Relaxed structures: Fm-3m NdS(100) on Pm-3m PrCd(100)

8 cells of NdS(100) on 9 of PrCd(100), with [010] along [010]; the film is strained by +0.7% and +0.7% in the plane and +0.0% along its normal. The learned potential PET-MAD placed the film on the substrate, for up to three pairs of terminations. DFT then relaxed up to 6 Å on each side of the interface, with the rest of the substrate held and the rest of the film rigid, and the same atoms of each slab alone.

The interface (27 Cd, 40 Nd, 27 Pr and 40 S atoms), relaxed in r2SCAN+rVV10:
134
Lattice="11.5488 0 0 0 11.5488 0 0 0 38.4" pbc="T T F"
Pr 0 3.844 7.042
Pr 3.85 3.844 7.042
Pr 7.699 3.844 7.042
Pr 0 7.694 7.042
Pr 3.85 7.694 7.042
Pr 7.699 7.694 7.042
Pr 0 11.544 7.042
Pr 3.85 11.544 7.042
Pr 7.699 11.544 7.042
Cd 1.927 1.922 8.842
Cd 5.776 1.922 8.842
Cd 9.626 1.922 8.842
Cd 1.927 5.771 8.842
Cd 5.776 5.771 8.842
Cd 9.626 5.771 8.842
Cd 1.927 9.621 8.842
Cd 5.776 9.621 8.842
Cd 9.626 9.621 8.842
Pr -0.001 0.002 10.903
Pr 3.849 0.002 10.903
Pr 7.698 0.002 10.903
Pr -0.001 3.852 10.903
Pr 3.849 3.852 10.903
Pr 7.698 3.852 10.903
Pr -0.001 7.701 10.903
Pr 3.849 7.701 10.903
Pr 7.698 7.701 10.903
Cd 5.773 1.926 12.574
Cd 1.89 5.811 12.783
Cd 9.657 5.81 12.782
Cd 1.89 9.592 12.784
Cd 9.657 9.593 12.783
Cd 1.744 1.926 12.907
Cd 9.803 1.926 12.906
Cd 5.773 5.959 12.907
Cd 5.773 9.445 12.908
Pr 3.957 0.11 14.607
Pr 7.589 0.112 14.607
Pr 3.957 3.745 14.603
Pr 7.59 3.743 14.603
Pr 11.547 4.152 14.779
Pr 3.547 7.701 14.783
Pr 7.998 7.701 14.78
Pr 11.547 11.253 14.782
Cd 1.73 1.93 16.306
Cd 9.817 1.93 16.309
Cd 5.775 5.97 16.308
Cd 5.775 9.43 16.307
Pr 11.546 7.701 16.358
Cd 5.771 1.935 16.729
Cd 2.319 5.377 16.786
Cd 9.224 5.378 16.784
Cd 2.318 10.023 16.786
Cd 9.225 10.022 16.785
Nd 11.544 4.776 19.186
Nd 2.918 7.699 19.187
Nd 8.62 7.699 19.184
Nd 11.544 10.622 19.188
Nd 2.902 1.925 19.287
Nd 8.636 1.925 19.286
Nd 5.769 4.792 19.286
S 11.544 7.699 19.313
Nd 5.769 10.606 19.286
S 5.769 1.924 19.432
S 11.544 1.924 19.424
S 5.769 7.699 19.424
S 2.898 4.796 19.479
S 8.641 4.796 19.479
S 2.898 10.602 19.48
S 8.64 10.602 19.479
S 2.884 1.924 22.204
S 8.657 1.924 22.204
Nd 11.545 1.924 22.245
S 5.771 4.811 22.204
S 11.545 4.814 22.17
S 2.881 7.699 22.171
Nd 5.771 7.698 22.246
S 8.661 7.699 22.17
Nd 11.545 7.699 22.187
S 5.771 10.586 22.204
S 11.545 10.583 22.171
Nd 5.771 1.924 22.251
Nd 2.868 4.827 22.272
Nd 8.673 4.827 22.272
Nd 2.868 10.57 22.272
Nd 8.673 10.57 22.272
Nd 2.885 1.924 25.1
S 5.772 1.924 25.1
Nd 8.659 1.924 25.1
S 11.546 1.924 25.1
S 2.885 4.811 25.1
Nd 5.772 4.811 25.1
S 8.659 4.811 25.1
Nd 11.546 4.811 25.1
Nd 2.885 7.698 25.1
S 5.772 7.698 25.1
Nd 8.659 7.698 25.1
S 11.546 7.698 25.1
S 2.885 10.585 25.1
Nd 5.772 10.585 25.1
S 8.659 10.585 25.1
Nd 11.546 10.585 25.1
S 2.885 1.929 28.033
S 8.659 1.929 28.033
S 5.772 4.816 28.033
S 11.547 4.816 28.033
S 2.885 7.703 28.033
S 8.659 7.703 28.033
S 5.772 10.591 28.033
S 11.547 10.591 28.033
Nd 0 1.929 28.053
Nd 5.775 1.929 28.053
Nd 2.887 4.816 28.053
Nd 8.662 4.816 28.053
Nd 0 7.704 28.053
Nd 5.775 7.704 28.053
Nd 2.887 10.591 28.053
Nd 8.662 10.591 28.053
Nd 2.884 1.929 30.855
Nd 8.659 1.929 30.855
Nd 5.771 4.816 30.855
Nd 11.546 4.816 30.855
Nd 2.884 7.704 30.855
Nd 8.659 7.704 30.855
Nd 5.771 10.591 30.855
Nd 11.546 10.591 30.855
S 5.772 1.929 31.114
S 11.546 1.929 31.114
S 2.885 4.816 31.114
S 8.659 4.816 31.114
S 5.772 7.704 31.114
S 11.546 7.704 31.114
S 2.885 10.591 31.114
S 8.659 10.591 31.114

The strained slab of Fm-3m NdS(100) alone (40 Nd and 40 S atoms), relaxed in r2SCAN+rVV10:
80
Lattice="11.5488 0 0 0 11.5488 0 0 0 25.6" pbc="T T F"
S 5.764 1.928 6.921
S 11.539 1.928 6.921
S 2.877 4.815 6.921
S 8.652 4.815 6.921
S 5.764 7.702 6.921
S 11.539 7.702 6.921
S 2.877 10.59 6.921
S 8.652 10.59 6.921
Nd 2.877 1.928 7.268
Nd 8.652 1.928 7.268
Nd 5.764 4.815 7.268
Nd 11.539 4.815 7.268
Nd 2.877 7.702 7.268
Nd 8.652 7.702 7.268
Nd 5.764 10.59 7.268
Nd 11.539 10.59 7.268
Nd 5.766 1.927 9.89
Nd 11.54 1.927 9.89
Nd 2.878 4.814 9.89
Nd 8.653 4.814 9.89
Nd 5.766 7.701 9.89
Nd 11.54 7.701 9.89
Nd 2.879 10.588 9.89
Nd 8.653 10.588 9.89
S 2.878 1.927 10.004
S 8.653 1.927 10.004
S 5.766 4.814 10.004
S 11.54 4.814 10.004
S 2.878 7.701 10.004
S 8.653 7.701 10.004
S 5.766 10.588 10.004
S 11.54 10.588 10.004
Nd 2.88 1.924 12.802
S 5.767 1.924 12.802
Nd 8.655 1.924 12.802
S 11.542 1.924 12.802
S 2.88 4.811 12.802
Nd 5.767 4.811 12.802
S 8.655 4.811 12.802
Nd 11.542 4.811 12.802
Nd 2.88 7.698 12.802
S 5.767 7.698 12.802
Nd 8.655 7.698 12.802
S 11.542 7.698 12.802
S 2.88 10.585 12.802
Nd 5.767 10.585 12.802
S 8.655 10.585 12.802
Nd 11.542 10.585 12.802
S 2.88 1.929 15.734
S 8.655 1.929 15.734
S 5.768 4.816 15.734
S 11.542 4.816 15.734
S 2.88 7.704 15.734
S 8.655 7.704 15.734
S 5.768 10.591 15.734
S 11.542 10.591 15.734
Nd 5.77 1.929 15.755
Nd 11.544 1.929 15.755
Nd 2.883 4.816 15.755
Nd 8.657 4.816 15.755
Nd 5.77 7.704 15.755
Nd 11.544 7.704 15.755
Nd 2.883 10.591 15.755
Nd 8.657 10.591 15.755
Nd 2.88 1.929 18.557
Nd 8.654 1.929 18.557
Nd 5.767 4.816 18.557
Nd 11.541 4.816 18.557
Nd 2.88 7.704 18.557
Nd 8.654 7.704 18.557
Nd 5.767 10.591 18.557
Nd 11.541 10.591 18.557
S 5.767 1.929 18.815
S 11.542 1.929 18.815
S 2.88 4.816 18.815
S 8.655 4.816 18.815
S 5.767 7.704 18.815
S 11.542 7.704 18.815
S 2.88 10.591 18.815
S 8.655 10.591 18.815

The interface (27 Cd, 40 Nd, 27 Pr and 40 S atoms), relaxed in r2SCAN+rVV10:
134
Lattice="11.5488 0 0 0 11.5488 0 0 0 38.4" pbc="T T F"
Cd 1.93 1.916 6.893
Cd 5.78 1.916 6.893
Cd 9.63 1.916 6.893
Cd 1.93 5.766 6.893
Cd 5.78 5.766 6.893
Cd 9.63 5.766 6.893
Cd 1.93 9.615 6.893
Cd 5.78 9.615 6.893
Cd 9.63 9.615 6.893
Pr 0.003 3.841 8.769
Pr 3.853 3.841 8.769
Pr 7.702 3.841 8.769
Pr 0.003 7.691 8.769
Pr 3.853 7.691 8.769
Pr 7.702 7.691 8.769
Pr 0.003 11.54 8.769
Pr 3.853 11.54 8.769
Pr 7.702 11.54 8.769
Cd 1.931 1.925 10.769
Cd 5.78 1.925 10.769
Cd 9.63 1.925 10.769
Cd 1.931 5.774 10.769
Cd 5.78 5.774 10.769
Cd 9.63 5.774 10.769
Cd 1.931 9.624 10.769
Cd 5.78 9.624 10.769
Cd 9.63 9.624 10.769
Pr 3.861 11.544 12.546
Pr 3.857 3.881 12.598
Pr 3.857 7.663 12.602
Pr 7.739 11.547 12.601
Pr 11.521 11.547 12.598
Pr 7.749 3.895 12.671
Pr 11.506 3.898 12.665
Pr 7.747 7.656 12.675
Pr 11.508 7.654 12.67
Cd 1.8 2.055 14.36
Cd 5.912 2.054 14.377
Cd 1.803 9.495 14.373
Cd 5.908 9.495 14.388
Cd 9.629 5.775 14.588
Cd 9.629 1.71 14.737
Cd 2.146 5.773 14.736
Cd 5.561 5.772 14.745
Cd 9.63 9.839 14.741
Pr 3.844 0.012 15.717
Pr 0.452 0.005 16.492
Pr 7.261 0.003 16.494
Pr 3.85 3.402 16.492
Pr 7.774 3.916 16.468
Pr 11.49 3.914 16.461
Pr 7.772 7.628 16.468
Pr 11.491 7.63 16.464
Pr 3.851 8.144 16.494
S 9.633 2.949 18.981
S 0.909 5.773 18.98
S 6.811 5.773 18.983
S 9.633 8.597 18.982
Nd 3.855 0.001 19.343
S 3.858 2.901 19.278
S 3.858 8.647 19.278
S 0.955 11.547 19.277
S 6.757 11.547 19.277
Nd 9.632 -0.001 19.39
Nd 3.861 5.773 19.39
Nd 9.634 5.774 19.424
Nd 0.996 2.861 19.48
Nd 6.721 2.862 19.481
Nd 0.994 8.684 19.481
Nd 6.722 8.684 19.481
Nd 9.632 2.901 22.04
Nd 0.957 5.775 22.041
Nd 6.76 5.775 22.041
Nd 9.632 8.647 22.041
Nd 0.937 0.001 22.115
Nd 6.777 0.001 22.115
Nd 3.857 2.92 22.115
Nd 3.857 8.63 22.116
S 3.857 0 22.175
S 9.631 0 22.187
S 0.973 2.885 22.225
S 6.742 2.885 22.225
S 3.858 5.775 22.187
S 9.632 5.774 22.207
S 0.973 8.665 22.225
S 6.742 8.665 22.225
S 0.969 0.002 25.001
Nd 3.856 0.002 25.001
S 6.743 0.002 25.001
Nd 9.63 0.002 25.001
Nd 0.969 2.89 25.001
S 3.856 2.89 25.001
Nd 6.743 2.89 25.001
S 9.63 2.89 25.001
S 0.969 5.777 25.001
Nd 3.856 5.777 25.001
S 6.743 5.777 25.001
Nd 9.63 5.777 25.001
Nd 0.969 8.664 25.001
S 3.856 8.664 25.001
Nd 6.743 8.664 25.001
S 9.63 8.664 25.001
S 3.856 0.008 27.934
S 9.631 0.008 27.934
S 0.969 2.895 27.934
S 6.744 2.895 27.934
S 3.856 5.782 27.934
S 9.631 5.782 27.934
S 0.969 8.669 27.934
S 6.744 8.669 27.934
Nd 0.972 0.008 27.954
Nd 6.746 0.008 27.954
Nd 3.859 2.895 27.954
Nd 9.633 2.895 27.954
Nd 0.972 5.782 27.954
Nd 6.746 5.782 27.954
Nd 3.859 8.669 27.954
Nd 9.633 8.669 27.954
Nd 3.856 0.008 30.756
Nd 9.63 0.008 30.756
Nd 0.968 2.895 30.756
Nd 6.743 2.895 30.756
Nd 3.856 5.782 30.756
Nd 9.63 5.782 30.756
Nd 0.968 8.669 30.756
Nd 6.743 8.669 30.756
S 0.969 0.008 31.015
S 6.743 0.008 31.015
S 3.856 2.895 31.015
S 9.63 2.895 31.015
S 0.969 5.782 31.015
S 6.743 5.782 31.015
S 3.856 8.669 31.015
S 9.63 8.669 31.015
